Crystal record: CuAgSe4O10 (P-1)

This crystal was derived from AgSe2O5 (C2/c; itself a constructed crystal) by replacing 50% of the Ag by Cu in an ordered pattern.

Our DFT code relaxed the cell in r2SCAN+D3(BJ), with our DFT code's soft PAW datasets, plane waves to 500 eV, Gaussian smearing of 0.02 eV. A copy was also relaxed with the hybrid HSE06+D3(BJ) (our DFT code).

Computing times, on virtual CPUs of a shared AMD EPYC server
Method | k-points | One run
r2SCAN+D3(BJ) (our DFT code) | 5×5×4 | 2.1 min on 2 CPUs
r2SCAN+D4 (our DFT code) | 5×5×4 | 80 s on 2 CPUs
HISS (our DFT code) | 3×3×2 | 98 s on 2 CPUs
HSE06+D3(BJ) (our DFT code) | 3×3×2 | 82 s on 2 CPUs
HSE06+D3(BJ) (VASP) | 3×3×2 | not given
One run is the wall time to compute the 16-atom cell from scratch, at fixed geometry with those k-points, plus any analysis of its bands, orbitals and charges, which differs between methods. Semilocal runs correct the energies, forces and stresses of HSE06+D3(BJ) (our DFT code) for a coarse k-mesh, and a single run's time leaves them out.

HSE06+D3(BJ) (our DFT code): In tests on layered crystals, this functional made a layer's own lattice about 1% too small, and put the layers about 3% too close. The HSE06+D3(BJ) k-mesh is coarse, which can put its gap about 0.1 eV off. The spins were started parallel, and another order may lie lower.

Band gap (eV): r2SCAN+D3(BJ) gives 0.55, HSE06+D3(BJ) gives 1.77
Formation energy (eV/atom): r2SCAN+D3(BJ) gives −0.706, HSE06+D3(BJ) gives −0.622
Volume per atom (Å³): r2SCAN+D3(BJ) gives 14.54, HSE06+D3(BJ) gives 14.36

In r2SCAN+D3(BJ) the gap is indirect; the valence edge is mainly O p and Ag d; the conduction edge is mainly Ag d and O p. Local-orbital LDA+U in the program SIESTA disagrees on the volume per atom, giving 12.46 Å³. The hybrid HISS in our DFT code disagrees on the band gap, giving 2.57 eV.

At 0 K, r2SCAN+D3(BJ) finds no imaginary vibration at the zone centre.

{"space_group": "P-1 (No. 2)", "abc_angstrom": [5.288, 6.671, 7.606], "angles": [108.74, 92.01, 111.6], "sites": [["O", "2i", 0.4133, 0.0025, 0.7427], ["O", "2i", 0.3488, 0.2425, 0.1411], ["O", "2i", 0.11, 0.7258, 0.3396], ["O", "2i", 0.3723, 0.2679, 0.4965], ["O", "2i", 0.1086, 0.7531, 0.0008], ["Se", "2i", 0.5642, 0.2786, 0.326], ["Se", "2i", 0.2919, 0.7172, 0.1652], ["Cu", "1a", 0, 0, 0], ["Ag", "1b", 0, 0, 0.5]]}